Relaxed structures: Pnma SrNbO3(100) on P213 RhSi(110)

2 cells of SrNbO3(100) on 3 of RhSi(110), with [010] along [1-11]; the film is strained by +0.8% and +0.6% in the plane and −0.6% along its normal. The learned potential PET-MAD placed the film on the substrate, for up to three pairs of terminations. DFT then relaxed up to 6 Å on each side of the interface, with the rest of the substrate held and the rest of the film rigid, and the same atoms of each slab alone.

The interface (20 Nb, 60 O, 48 Rh, 48 Si and 20 Sr atoms), relaxed in r2SCAN+rVV10:
196
Lattice="4.6776 6.6151 0 -9.3552 6.6151 0 0 0 40.96" pbc="T T F"
Si -6.548 6.529 6.66
Si -1.871 6.529 6.66
Si 2.807 6.529 6.66
Rh -4.191 5.916 7.187
Rh 0.487 5.916 7.187
Rh -4.191 12.531 7.187
Si -2.866 3.903 7.272
Si 1.812 3.903 7.272
Si -2.866 10.518 7.272
Rh -0.572 3.37 7.875
Rh -5.25 9.985 7.875
Rh -0.572 9.985 7.875
Rh -7.508 8.264 8.058
Rh -2.83 8.264 8.058
Rh 1.847 8.264 8.058
Si -0.441 1.096 8.595
Si -5.118 7.711 8.595
Si -0.441 7.711 8.595
Rh -6.586 5.67 8.879
Rh -1.908 5.67 8.879
Rh 2.77 5.67 8.879
Si -4.28 4.977 9.399
Si 0.398 4.977 9.399
Si -4.28 11.592 9.399
Si -1.932 3.285 9.816
Si -6.609 9.9 9.816
Si -1.932 9.9 9.816
Rh 0.469 2.641 10.436
Si -7.472 7.239 10.428
Si -2.795 7.239 10.428
Si 1.883 7.239 10.428
Rh -4.209 9.256 10.436
Rh 0.469 9.256 10.436
Rh -5.139 6.609 11.085
Rh -0.461 6.609 11.085
Rh 4.216 6.609 11.085
Rh -2.802 4.952 11.458
Rh 1.876 4.952 11.458
Rh -2.802 11.567 11.458
Rh -1.886 2.294 12.063
Si -5.108 4.353 12.063
Si -0.431 4.353 12.063
Rh -6.564 8.909 12.063
Rh -1.886 8.909 12.063
Si -5.108 10.968 12.063
Si 0.431 1.654 12.672
Si -4.247 8.269 12.672
Si 0.43 8.269 12.672
Si -6.586 6.615 13.108
Si -1.908 6.615 13.108
Si 2.769 6.615 13.108
Si -2.769 3.916 13.717
Si 1.908 3.916 13.717
Rh -4.225 5.975 13.717
Rh 0.453 5.975 13.717
Si -2.769 10.531 13.717
Rh -4.225 12.59 13.717
Rh -0.473 3.335 14.345
Rh -5.148 9.932 14.316
Rh -0.475 9.932 14.314
Rh -7.506 8.284 14.698
Rh -2.817 8.266 14.704
Rh 1.868 8.279 14.69
Si -0.464 1.07 15.337
Si -0.452 7.657 15.342
Rh -1.892 5.635 15.403
Rh -6.568 5.651 15.399
Rh 2.839 5.668 15.411
Si -5.141 7.669 15.367
Si -4.264 4.973 16.014
Si 0.42 4.998 15.987
Si -4.247 11.601 16.015
Si -6.63 9.986 16.319
Si -1.964 9.988 16.328
Si -1.936 3.356 16.397
Rh 0.426 2.597 16.94
Rh -4.278 9.293 16.905
Rh 0.456 9.254 16.872
Si -2.841 7.085 17.101
Si -7.482 7.161 17.197
Si 1.899 7.154 17.18
Rh -5.162 6.593 17.717
Rh -0.477 6.581 17.76
Rh 4.213 6.63 17.871
Rh 1.751 4.877 17.974
Rh -2.88 4.88 18.11
Rh -2.876 11.567 18.069
Rh -1.93 8.831 18.393
Rh -6.601 9.007 18.548
Rh -1.922 2.346 18.616
Si -5.144 4.287 18.649
Si -0.459 4.387 18.86
Si -5.073 11.102 18.853
Si -4.18 8.256 19.08
Si 0.296 8.37 19.101
Si 0.353 1.875 19.207
Nb -1.236 6.354 20.559
Nb -8.06 6.493 20.57
O -4.829 11.291 20.584
Nb -3.299 3.502 20.738
Sr 2.382 6.38 20.748
O 0.275 7.895 20.76
Nb -5.931 9.322 20.875
Sr -2.429 9.836 21.044
O -2.656 5.223 21.264
O -6.661 7.661 21.384
O -0.07 0.502 21.98
O -4.81 3.787 22.048
O 2.36 3.918 22.051
O -0.011 5.633 22.112
O -2.15 7.547 22.108
O -2.356 2.426 22.195
O -7.232 5.374 22.226
O -4.571 9.163 22.38
Nb -1.103 1.45 23.412
Nb 1.174 4.745 23.42
Sr 0.059 8.109 23.371
Nb -5.793 4.776 23.488
O 2.385 6.393 23.457
O -4.697 6.47 23.508
Nb -3.416 8.018 23.512
Sr -4.711 11.435 23.473
O 0.023 3.108 23.588
Sr -2.174 4.719 23.598
Sr -7.002 8.034 23.694
O -2.185 9.668 23.762
O 0.156 0.613 24.794
O 2.418 3.819 24.808
O -4.449 4.009 24.814
O -2.29 7.036 24.833
O -2.229 2.151 25.001
O -6.879 5.516 25.027
O 0.16 5.568 24.991
O -4.476 8.814 25.097
Nb -3.457 3.102 26.317
Sr 0.053 3.1 26.261
O -2.136 4.646 26.331
Nb -8.134 6.409 26.317
Sr -4.625 6.408 26.261
Nb -1.119 6.408 26.317
O -6.814 7.954 26.331
O -0.104 8.171 26.3
Nb -5.796 9.716 26.317
O -4.781 11.478 26.3
Sr 2.392 6.409 26.371
Sr -2.286 9.716 26.371
O 0.018 0.803 27.594
O 2.204 3.896 27.591
O -4.659 4.11 27.594
O -2.473 7.204 27.591
O -2.475 2.242 27.862
O -7.152 5.549 27.862
O 0.014 5.766 27.864
O -4.663 9.073 27.864
O 2.552 6.293 28.985
O -2.126 9.6 28.985
Nb -1.138 1.424 29.14
Nb -5.816 4.731 29.14
Sr -2.328 4.782 29.08
Nb 1.237 4.783 29.141
Sr -7.006 8.089 29.08
Nb -3.441 8.09 29.141
O -0.097 3.204 29.231
O -4.775 6.512 29.231
Sr 0.06 8.057 29.205
Sr -4.618 11.364 29.205
O 0.253 0.534 30.32
O -4.425 3.842 30.32
O 2.536 3.757 30.321
O -2.141 7.064 30.321
O -2.317 1.922 30.692
O -6.994 5.229 30.692
O 0.374 5.723 30.694
O -4.304 9.03 30.694
O -2.134 4.641 31.668
O -6.812 7.949 31.668
Nb -3.486 3.102 31.986
Sr -0.039 3.171 31.952
Nb -8.163 6.41 31.986
Nb -1.121 6.449 31.988
Sr -4.716 6.479 31.952
O -0.15 8.206 31.995
Nb -5.798 9.756 31.988
O -4.828 11.514 31.995
Sr 2.318 6.481 32.456
Sr -2.36 9.789 32.456
O 0.201 0.941 33.127
O 2.138 3.672 33.127
O -4.477 4.249 33.127
O -2.54 6.98 33.127
O -2.312 2.525 33.365
O -0.205 5.508 33.363
O -6.99 5.832 33.365
O -4.883 8.816 33.363
Sr -2.364 4.808 34.333
Sr -7.042 8.115 34.333

The strained slab of Pnma SrNbO3(100) alone (20 Nb, 60 O and 20 Sr atoms), relaxed in r2SCAN+rVV10:
100
Lattice="4.6776 6.6151 0 -9.3552 6.6151 0 0 0 26.88" pbc="T T F"
Sr 1.655 6.974 6.705
Sr -3.024 10.281 6.705
O -0.469 8.473 6.945
O -5.146 11.783 6.945
O -0.915 1.376 7.121
O 1.399 4.648 7.121
O -5.593 4.682 7.121
O -2.757 5.132 7.119
O -3.279 7.954 7.122
O -7.434 8.44 7.119
Nb -4.034 3.631 7.166
Nb -1.764 6.841 7.166
Nb -8.713 6.936 7.166
Nb -6.444 10.147 7.166
O -2.83 2.541 8.287
O -7.507 5.849 8.287
O -0.339 6.064 8.288
O -5.016 9.372 8.287
Nb -1.13 1.535 9.169
Nb -5.808 4.843 9.168
Nb 1.176 4.797 9.169
O 2.381 6.46 9.192
Nb -3.501 8.104 9.169
O -2.296 9.767 9.193
O -0.063 3.227 9.328
O -4.741 6.535 9.328
Sr -2.207 4.744 9.548
Sr -6.885 8.051 9.548
Sr -0.05 8.179 9.602
Sr -4.727 11.487 9.602
O 0.13 0.713 10.634
O 2.373 3.883 10.633
O -4.547 4.021 10.634
O -2.305 7.19 10.633
O -2.215 2.174 10.928
O -6.892 5.482 10.928
O 0.214 5.606 10.93
O -4.464 8.914 10.93
Sr 0.012 3.174 12.094
Sr -4.665 6.482 12.094
O -0.145 8.245 12.133
O -4.822 11.552 12.133
Nb -3.498 3.176 12.15
O -2.177 4.72 12.164
Nb -8.175 6.484 12.15
Nb -1.159 6.482 12.15
Sr 2.351 6.483 12.204
O -6.855 8.028 12.164
Nb -5.837 9.79 12.15
Sr -2.327 9.79 12.204
O -0.022 0.877 13.427
O 2.164 3.97 13.425
O -4.7 4.185 13.427
O -2.514 7.278 13.425
O -2.515 2.316 13.695
O -7.193 5.623 13.695
O -0.026 5.84 13.697
O -4.704 9.147 13.697
O 2.511 6.367 14.818
O -2.167 9.674 14.818
Sr -2.369 4.856 14.913
Sr -7.047 8.163 14.913
Nb -1.179 1.498 14.974
Nb -5.856 4.805 14.974
Nb 1.196 4.857 14.975
Sr 0.019 8.131 15.038
Nb -3.482 8.164 14.975
Sr -4.659 11.438 15.038
O -0.138 3.278 15.064
O -4.815 6.586 15.064
O 0.212 0.609 16.154
O 2.496 3.831 16.155
O -4.465 3.916 16.154
O -2.182 7.138 16.155
O -2.358 1.996 16.526
O -7.035 5.303 16.526
O 0.333 5.797 16.527
O -4.345 9.104 16.527
O -2.175 4.715 17.502
O -6.853 8.023 17.502
Nb -3.526 3.176 17.819
Sr -0.08 3.245 17.785
Nb -8.204 6.484 17.819
Nb -1.162 6.523 17.821
Sr -4.757 6.553 17.785
O -0.191 8.28 17.828
Nb -5.839 9.83 17.821
O -4.869 11.588 17.828
Sr 2.277 6.555 18.289
Sr -2.401 9.863 18.289
O 0.16 1.015 18.96
O 2.097 3.746 18.96
O -4.518 4.323 18.96
O -2.581 7.054 18.96
O -2.353 2.599 19.198
O -0.246 5.583 19.197
O -7.031 5.906 19.198
O -4.923 8.89 19.197
Sr -2.405 4.882 20.166
Sr -7.082 8.19 20.166

The interface (20 Nb, 60 O, 48 Rh, 48 Si and 20 Sr atoms), relaxed in r2SCAN+rVV10:
196
Lattice="4.6776 6.6151 0 -9.3552 6.6151 0 0 0 40.32" pbc="T T F"
Si -6.548 6.529 6.665
Si -1.871 6.529 6.665
Si 2.807 6.529 6.665
Rh -4.191 5.916 7.193
Rh 0.487 5.916 7.193
Rh -4.191 12.531 7.193
Si -2.866 3.903 7.278
Si 1.812 3.903 7.278
Si -2.866 10.518 7.278
Rh -0.572 3.37 7.88
Rh -5.25 9.985 7.88
Rh -0.572 9.985 7.88
Rh -7.508 8.264 8.063
Rh -2.83 8.264 8.063
Rh 1.847 8.264 8.063
Si -0.441 1.096 8.6
Si -5.118 7.711 8.6
Si -0.441 7.711 8.6
Rh -6.586 5.67 8.885
Rh -1.908 5.67 8.885
Rh 2.77 5.67 8.885
Si -4.28 4.977 9.404
Si 0.398 4.977 9.404
Si -4.28 11.592 9.404
Si -1.932 3.285 9.821
Si -6.609 9.9 9.821
Si -1.932 9.9 9.821
Rh 0.469 2.641 10.442
Si -7.472 7.239 10.433
Si -2.795 7.239 10.433
Si 1.883 7.239 10.433
Rh -4.209 9.256 10.442
Rh 0.469 9.256 10.442
Rh -5.139 6.609 11.091
Rh -0.461 6.609 11.091
Rh 4.216 6.609 11.091
Rh -2.802 4.952 11.463
Rh 1.876 4.952 11.463
Rh -2.802 11.567 11.463
Rh -1.886 2.294 12.068
Si -5.108 4.353 12.068
Si -0.431 4.353 12.068
Rh -6.564 8.909 12.068
Rh -1.886 8.909 12.068
Si -5.108 10.968 12.068
Si 0.431 1.654 12.677
Si -4.247 8.269 12.677
Si 0.43 8.269 12.677
Si -6.586 6.615 13.113
Si -1.908 6.615 13.113
Si 2.769 6.615 13.113
Si -2.769 3.916 13.722
Si 1.908 3.916 13.722
Rh -4.225 5.975 13.722
Rh 0.453 5.975 13.722
Si -2.769 10.531 13.722
Rh -4.225 12.59 13.722
Rh -0.459 3.318 14.319
Rh -5.153 9.939 14.359
Rh -0.478 9.935 14.392
Rh -7.501 8.272 14.732
Rh -2.817 8.283 14.719
Rh 1.853 8.275 14.68
Si -0.484 1.045 15.333
Rh -1.875 5.626 15.34
Rh -6.549 5.634 15.378
Rh 2.786 5.641 15.397
Si -5.141 7.664 15.351
Si -0.465 7.656 15.359
Si -4.285 5 15.956
Si 0.409 4.99 15.981
Si -4.265 11.587 15.994
Si -1.961 3.303 16.359
Si -6.66 9.98 16.365
Si -1.887 9.882 16.47
Rh 0.35 2.633 16.914
Rh 0.522 9.106 16.991
Rh -4.213 9.204 16.956
Si -7.509 7.096 17.093
Si 1.918 7.141 17.181
Si -2.809 7.196 17.172
Rh -0.568 6.566 17.717
Rh 4.17 6.585 17.743
Rh -5.216 6.645 17.798
Rh -2.958 4.91 17.859
Rh 1.705 4.882 18.029
Rh -2.89 11.494 17.967
Si -0.626 4.341 18.469
Rh -6.714 8.872 18.454
Si -5.154 10.894 18.595
Rh -1.656 9.089 18.731
Rh -1.902 2.402 18.814
Si -5.102 4.519 18.857
Si 0.392 1.669 19.098
Si 0.541 8.024 19.17
Si -4.531 8.451 19.167
O -4.753 4.874 20.501
O 2.375 5.337 20.451
O 0.367 1.686 20.778
O -1.987 8.463 20.776
Sr -2.441 6.069 20.928
Nb -3.48 9.428 21.323
Nb -1.283 2.797 21.422
O -0.176 4.505 21.404
Nb 1.059 6.203 21.352
Sr -7.119 9.657 21.43
Sr -4.817 12.641 21.434
Nb -5.919 6.117 21.564
O -2.674 11.283 21.552
O -4.611 7.597 21.68
Sr -0.018 9.408 21.743
O 2.131 7.91 21.86
O -2.54 3.932 22.612
O -0.403 6.95 22.704
O -7.18 7.185 22.699
O -5.009 10.273 22.666
O -0.321 2.189 23.138
O -5.086 5.313 23.113
O 2.013 5.449 23.078
O -2.602 8.906 23.194
Sr -0.18 4.566 24.107
Nb -8.324 7.838 24.243
Sr -4.782 7.861 24.188
Nb -5.991 11.12 24.239
O -4.715 12.714 24.171
Nb -3.625 4.508 24.282
O -2.622 6.258 24.349
Nb -1.333 7.8 24.253
Sr 2.254 7.771 24.34
O 0.052 9.33 24.286
O -7.228 9.527 24.328
Sr -2.543 11.132 24.309
O -2.274 3.7 25.536
O -6.992 6.98 25.55
O -4.753 10.155 25.539
O -0.098 6.804 25.552
O -0.084 1.828 25.808
O -4.762 5.136 25.808
O 2.409 5.35 25.811
O -2.269 8.657 25.811
Sr -2.453 6.149 27.029
Sr -7.131 9.457 27.029
Nb -1.284 2.842 27.084
O 0.039 4.386 27.098
Nb -5.961 6.149 27.084
Nb 1.055 6.15 27.084
O -4.639 7.694 27.098
O 2.071 7.909 27.068
Nb -3.623 9.458 27.084
Sr -0.115 9.458 27.139
O -2.606 11.217 27.068
Sr -4.793 12.766 27.139
O -2.484 3.852 28.361
O -0.301 6.946 28.359
O -7.161 7.16 28.361
O -4.978 10.253 28.359
O -0.3 1.985 28.63
O -4.977 5.293 28.63
O 2.19 5.51 28.632
O -2.487 8.817 28.632
Sr -0.091 4.477 29.8
Sr -4.769 7.785 29.8
Nb -3.619 4.493 29.914
O -2.591 6.247 29.936
Nb -8.297 7.801 29.914
Nb -1.28 7.803 29.914
O 0.022 9.361 29.905
O -7.269 9.555 29.936
Nb -5.957 11.111 29.914
O -4.656 12.668 29.905
Sr 2.235 7.795 29.958
Sr -2.442 11.102 29.958
O -2.153 3.603 31.021
O 0.048 6.715 31.018
O -6.831 6.91 31.021
O -4.63 10.022 31.018
O 0.012 1.787 31.551
O -4.666 5.094 31.551
O 2.476 5.273 31.551
O -2.202 8.581 31.551
O 2.137 7.862 32.627
O -2.541 11.17 32.627
Nb -1.399 2.948 32.711
O 0.054 4.374 32.711
Sr -2.516 6.19 32.67
Nb 0.917 6.225 32.709
Nb -6.076 6.256 32.711
O -4.624 7.682 32.711
Sr -7.193 9.497 32.67
Nb -3.761 9.533 32.709
Sr -0.121 9.459 32.825
Sr -4.799 12.767 32.825
O -2.629 3.868 33.725
O -0.368 7.068 33.722
O -7.306 7.175 33.725
O -5.046 10.375 33.722

The strained slab of Pnma SrNbO3(100) alone (20 Nb, 60 O and 20 Sr atoms), relaxed in r2SCAN+rVV10:
100
Lattice="4.6776 6.6151 0 -9.3552 6.6151 0 0 0 26.88" pbc="T T F"
O 0.042 1.867 6.843
O -4.633 5.173 6.841
O 2.42 5.221 6.849
O -2.256 8.527 6.847
Nb -1.216 2.781 7.836
Nb -5.893 6.089 7.832
Nb 1.138 6.104 7.84
Sr -2.486 6.169 7.775
Nb -3.539 9.412 7.836
Sr -7.16 9.474 7.771
Sr -0.108 9.455 7.838
O -2.636 11.236 7.847
Sr -4.782 12.761 7.835
O -0.174 4.54 7.86
O -4.852 7.847 7.856
O 2.041 7.929 7.85
O -2.636 3.89 8.983
O -0.389 7.076 8.981
O -7.312 7.197 8.987
O -5.065 10.382 8.984
O -0.449 2.157 9.519
O -5.127 5.464 9.518
O 1.971 5.591 9.525
O -2.707 8.898 9.524
O 2.061 2.956 10.603
Nb -3.692 4.537 10.608
Sr -0.19 4.546 10.595
O -2.617 6.263 10.602
Nb -8.368 7.844 10.608
Sr -4.869 7.855 10.592
Nb -1.347 7.851 10.608
O -0.055 9.412 10.557
Nb -6.024 11.158 10.608
O -4.732 12.72 10.557
Sr 2.14 7.863 10.712
Sr -2.538 11.171 10.711
O -2.333 3.713 11.887
O -0.116 6.846 11.885
O -7.011 7.02 11.888
O -4.794 10.153 11.886
O -0.125 1.857 12.17
O -4.802 5.165 12.17
O 2.368 5.378 12.172
O -2.309 8.686 12.172
Nb -1.324 2.87 13.446
Nb -6.002 6.178 13.446
Sr -2.494 6.178 13.391
Nb 1.014 6.179 13.446
O 2.031 7.938 13.43
Sr -7.171 9.486 13.391
Nb -3.664 9.487 13.446
O -2.647 11.246 13.43
O -0.002 4.415 13.46
O -4.679 7.723 13.46
Sr -0.156 9.487 13.5
Sr -4.834 12.794 13.5
O -2.524 3.881 14.723
O -0.341 6.975 14.72
O -7.202 7.189 14.723
O -5.019 10.282 14.72
O -0.34 2.014 14.991
O -5.018 5.321 14.991
O 2.15 5.538 14.994
O -2.528 8.846 14.994
Sr -0.132 4.506 16.162
Sr -4.809 7.814 16.162
O 2.046 2.969 16.298
Nb -3.66 4.522 16.276
O -2.632 6.276 16.298
Nb -8.338 7.829 16.276
Nb -1.32 7.832 16.276
Sr 2.195 7.824 16.32
O -0.019 9.389 16.267
Nb -5.998 11.14 16.276
Sr -2.483 11.131 16.32
O -4.696 12.697 16.267
O -2.194 3.631 17.382
O 0.007 6.743 17.38
O -6.871 6.939 17.382
O -4.67 10.051 17.38
O -0.029 1.816 17.913
O -4.707 5.123 17.913
O 2.435 5.302 17.913
O -2.242 8.609 17.913
Sr -2.556 6.218 19.031
O 2.096 7.891 18.988
Sr -7.234 9.526 19.031
O -2.581 11.199 18.988
Nb -1.439 2.977 19.072
O 0.013 4.403 19.073
Nb -6.117 6.285 19.072
Nb 0.876 6.254 19.07
O -4.665 7.711 19.073
Nb -3.801 9.562 19.07
Sr -0.162 9.488 19.187
Sr -4.839 12.796 19.187
O -2.669 3.897 20.087
O -0.409 7.096 20.083
O -7.347 7.204 20.087
O -5.087 10.404 20.083

The interface (20 Nb, 60 O, 48 Rh, 48 Si and 20 Sr atoms), relaxed in r2SCAN+rVV10:
196
Lattice="4.6776 6.6151 0 -9.3552 6.6151 0 0 0 40.96" pbc="T T F"
Si -6.548 6.529 6.524
Si -1.871 6.529 6.524
Si 2.807 6.529 6.524
Si -2.866 3.903 7.136
Si 1.812 3.903 7.136
Rh -4.191 5.916 7.051
Rh 0.487 5.916 7.051
Si -2.866 10.518 7.136
Rh -4.191 12.531 7.051
Rh -0.572 3.37 7.738
Rh -5.25 9.985 7.738
Rh -0.572 9.985 7.738
Rh -7.508 8.264 7.921
Rh -2.83 8.264 7.921
Rh 1.847 8.264 7.921
Si -0.441 1.096 8.458
Si -5.118 7.711 8.458
Si -0.441 7.711 8.458
Rh -6.586 5.67 8.743
Rh -1.908 5.67 8.743
Rh 2.77 5.67 8.743
Si -4.28 4.977 9.262
Si 0.398 4.977 9.262
Si -4.28 11.592 9.262
Si -1.932 3.285 9.679
Si -6.609 9.9 9.679
Si -1.932 9.9 9.679
Rh 0.469 2.641 10.3
Si -7.472 7.239 10.291
Si -2.795 7.239 10.291
Si 1.883 7.239 10.291
Rh -4.209 9.256 10.3
Rh 0.469 9.256 10.3
Rh -5.139 6.609 10.949
Rh -0.461 6.609 10.949
Rh 4.216 6.609 10.949
Rh -2.802 4.952 11.322
Rh 1.876 4.952 11.322
Rh -2.802 11.567 11.322
Rh -1.886 2.294 11.926
Si -5.108 4.353 11.926
Si -0.431 4.353 11.926
Rh -6.564 8.909 11.926
Rh -1.886 8.909 11.926
Si -5.108 10.968 11.926
Si 0.431 1.654 12.535
Si -4.247 8.269 12.535
Si 0.43 8.269 12.535
Si -6.586 6.615 12.971
Si -1.908 6.615 12.971
Si 2.769 6.615 12.971
Si -2.769 3.916 13.58
Si 1.908 3.916 13.58
Rh -4.225 5.975 13.58
Rh 0.453 5.975 13.58
Si -2.769 10.531 13.58
Rh -4.225 12.59 13.58
Rh -0.466 3.317 14.199
Rh -5.147 9.93 14.191
Rh -0.463 9.927 14.202
Rh -7.485 8.269 14.574
Rh -2.809 8.268 14.584
Rh 1.872 8.273 14.58
Si -0.458 1.042 15.22
Rh -6.555 5.622 15.218
Rh -1.862 5.627 15.227
Rh 2.809 5.635 15.231
Si -5.146 7.648 15.212
Si -0.451 7.651 15.231
Si -4.263 4.987 15.83
Si 0.413 4.99 15.835
Si -4.281 11.602 15.828
Si -1.932 9.915 16.231
Si -1.907 3.3 16.26
Si -6.592 9.9 16.258
Rh 0.456 2.605 16.799
Rh -4.265 9.212 16.796
Rh 0.462 9.224 16.802
Si -7.455 7.173 17.038
Si -2.771 7.155 16.997
Si 1.909 7.182 17.051
Rh -5.177 6.589 17.575
Rh -0.47 6.625 17.616
Rh 4.187 6.622 17.619
Rh -2.888 4.897 17.794
Rh 1.783 4.88 17.78
Rh -2.919 11.489 17.769
Si -5.165 4.341 18.389
Rh -1.89 8.924 18.409
Si -5.206 10.959 18.423
Rh -1.861 2.379 18.489
Si -0.484 4.372 18.452
Rh -6.546 8.938 18.517
Si 0.449 1.755 19.035
Si -4.242 8.257 18.999
Si 0.398 8.43 19.059
Sr 2.436 6.448 20.528
Sr -2.698 10.564 20.802
Sr -2.472 5.272 21.198
Sr -6.953 8.623 21.848
O -0.008 6.01 21.94
O -0.401 0.807 22.13
O -2.394 2.87 22.059
O -4.878 4.43 22.071
O -4.599 9.587 22.124
O 2.421 4.639 22.249
O -7.219 6.007 22.16
O -2.383 7.764 22.16
Sr -0.032 8.547 22.723
Nb -1.319 1.966 23.218
Nb 0.973 5.21 23.267
Nb -5.887 5.35 23.3
Nb -3.57 8.557 23.298
Sr -4.748 11.879 23.425
O 0.076 3.461 23.46
O -4.884 7.035 23.469
O 1.951 7.11 23.545
O -2.407 10.233 23.545
O -0.3 6.044 24.809
O -4.903 9.507 24.836
O -2.462 2.946 24.85
O -7.229 6.155 24.861
O -0.348 1.117 25.004
O -4.973 4.593 25.029
O 2.125 4.689 25.048
O -2.643 7.923 25.067
Sr -0.166 3.634 26.075
Nb -3.633 3.666 26.127
Nb -1.329 6.933 26.135
Sr -4.827 6.974 26.123
Sr 2.125 7.004 26.133
Nb -8.337 6.967 26.165
O -0.08 8.557 26.194
Nb -6.012 10.263 26.162
Sr -2.468 10.275 26.158
O -7.331 8.723 26.308
O -4.738 11.853 26.272
O -2.652 5.419 26.373
O -2.318 2.862 27.507
O -0.13 5.954 27.505
O -6.995 6.17 27.507
O -4.808 9.261 27.505
O -0.13 0.991 27.775
O -4.808 4.299 27.775
O 2.363 4.513 27.777
O -2.315 7.82 27.777
Sr -2.499 5.312 28.996
O 2.025 7.072 29.035
Sr -7.177 8.62 28.996
O -2.653 10.38 29.035
Nb -1.33 2.004 29.051
O -0.007 3.549 29.065
Nb -6.008 5.312 29.051
Nb 1.008 5.313 29.051
O -4.685 6.856 29.065
Nb -3.669 8.621 29.051
Sr -0.162 8.621 29.105
Sr -4.839 11.928 29.105
O -2.598 3.011 30.265
O -0.364 6.169 30.269
O -7.275 6.319 30.265
O -5.041 9.476 30.269
O -0.289 1.157 30.568
O -4.967 4.464 30.568
O 2.153 4.613 30.569
O -2.525 7.92 30.569
Sr -0.1 3.615 31.586
Sr -4.778 6.923 31.586
Sr 2.075 7.036 31.636
Sr -2.603 10.344 31.636
O -0.052 8.541 31.851
O -4.73 11.849 31.851
Nb -3.685 3.638 32.037
O -2.53 5.333 32.003
Nb -8.363 6.946 32.037
Nb -1.319 6.99 32.039
O -7.208 8.641 32.003
Nb -5.997 10.298 32.039
O -1.982 2.629 32.892
O 0.197 5.714 32.9
O -6.659 5.936 32.892
O -4.48 9.021 32.9
Nb -0.756 1.532 34.013
Nb -5.434 4.84 34.013
Nb 1.655 4.951 34.014
Nb -3.022 8.259 34.014
O -3.892 3.77 34.114
O 2.56 6.699 34.125
O -8.57 7.078 34.114
O -1.521 7.134 34.117
O -2.118 10.007 34.125
O -6.199 10.442 34.117
O 0.311 3.311 34.269
O -4.366 6.618 34.269
Sr -1.779 4.802 34.486
Sr -6.457 8.11 34.486

The strained slab of Pnma SrNbO3(100) alone (20 Nb, 60 O and 20 Sr atoms), relaxed in r2SCAN+rVV10:
100
Lattice="4.6776 6.6151 0 -9.3552 6.6151 0 0 0 26.88" pbc="T T F"
Sr 2.306 6.86 6.692
Sr -2.372 10.168 6.693
O -2.465 2.523 7.689
O -7.143 5.83 7.689
O 0.126 6.186 7.688
O -4.553 9.493 7.688
O -0.269 0.825 7.928
O -4.946 4.133 7.929
O 2.463 4.681 7.933
O -2.215 7.989 7.933
Sr -2.401 5.246 8.587
Sr -7.075 8.559 8.587
Nb -1.271 1.98 9.046
O 0.055 3.493 9.036
Nb -5.949 5.288 9.046
Nb 1.04 5.251 9.05
O -4.623 6.801 9.036
Nb -3.637 8.559 9.05
Sr -0.03 8.519 9.087
Sr -4.707 11.827 9.087
O 2.076 7.024 9.384
O -2.602 10.332 9.384
O -2.461 3.135 10.366
O -0.45 5.985 10.364
O -7.139 6.442 10.366
O -5.127 9.292 10.364
O -0.339 1.244 10.746
O -5.017 4.551 10.746
O 2.041 4.613 10.749
O -2.637 7.921 10.75
Sr -0.149 3.636 11.834
Sr -4.827 6.943 11.834
O 0.01 8.485 11.808
O -4.668 11.792 11.808
Nb -3.633 3.659 11.891
Nb -1.333 6.913 11.893
Sr 2.219 6.925 11.948
Nb -8.31 6.967 11.891
Nb -6.011 10.221 11.893
Sr -2.458 10.233 11.948
O -2.644 5.4 12.044
O -7.322 8.708 12.045
O -2.297 2.836 13.187
O -0.109 5.928 13.184
O -6.974 6.143 13.187
O -4.787 9.235 13.184
O -0.109 0.965 13.455
O -4.787 4.272 13.455
O 2.383 4.486 13.457
O -2.294 7.794 13.457
Nb -1.309 1.978 14.731
O 0.013 3.523 14.745
Nb -5.987 5.286 14.731
Sr -2.479 5.286 14.675
Nb 1.029 5.287 14.731
O -4.664 6.83 14.745
O 2.046 7.046 14.714
Sr -7.156 8.594 14.675
Nb -3.648 8.595 14.731
O -2.632 10.354 14.714
Sr -0.141 8.595 14.785
Sr -4.819 11.902 14.785
O -2.577 2.985 15.945
O -0.343 6.143 15.949
O -7.255 6.293 15.945
O -5.021 9.45 15.949
O -0.269 1.13 16.248
O -4.946 4.438 16.248
O 2.174 4.586 16.249
O -2.504 7.894 16.249
Sr -0.079 3.589 17.265
Sr -4.757 6.897 17.265
Sr 2.096 7.01 17.315
Sr -2.582 10.318 17.315
O -0.031 8.515 17.53
O -4.709 11.823 17.53
Nb -3.664 3.612 17.717
O -2.509 5.307 17.682
Nb -8.342 6.92 17.717
Nb -1.298 6.964 17.719
O -7.187 8.614 17.682
Nb -5.976 10.272 17.719
O -1.961 2.602 18.572
O 0.218 5.688 18.58
O -6.638 5.91 18.572
O -4.459 8.995 18.58
Nb -0.735 1.506 19.693
Nb -5.413 4.814 19.693
Nb 1.676 4.925 19.694
Nb -3.001 8.233 19.694
O -3.871 3.744 19.794
O 2.581 6.673 19.805
O -8.549 7.051 19.794
O -1.5 7.108 19.797
O -2.097 9.98 19.805
O -6.178 10.415 19.797
O 0.332 3.285 19.949
O -4.346 6.592 19.949
Sr -1.759 4.776 20.166
Sr -6.436 8.084 20.166
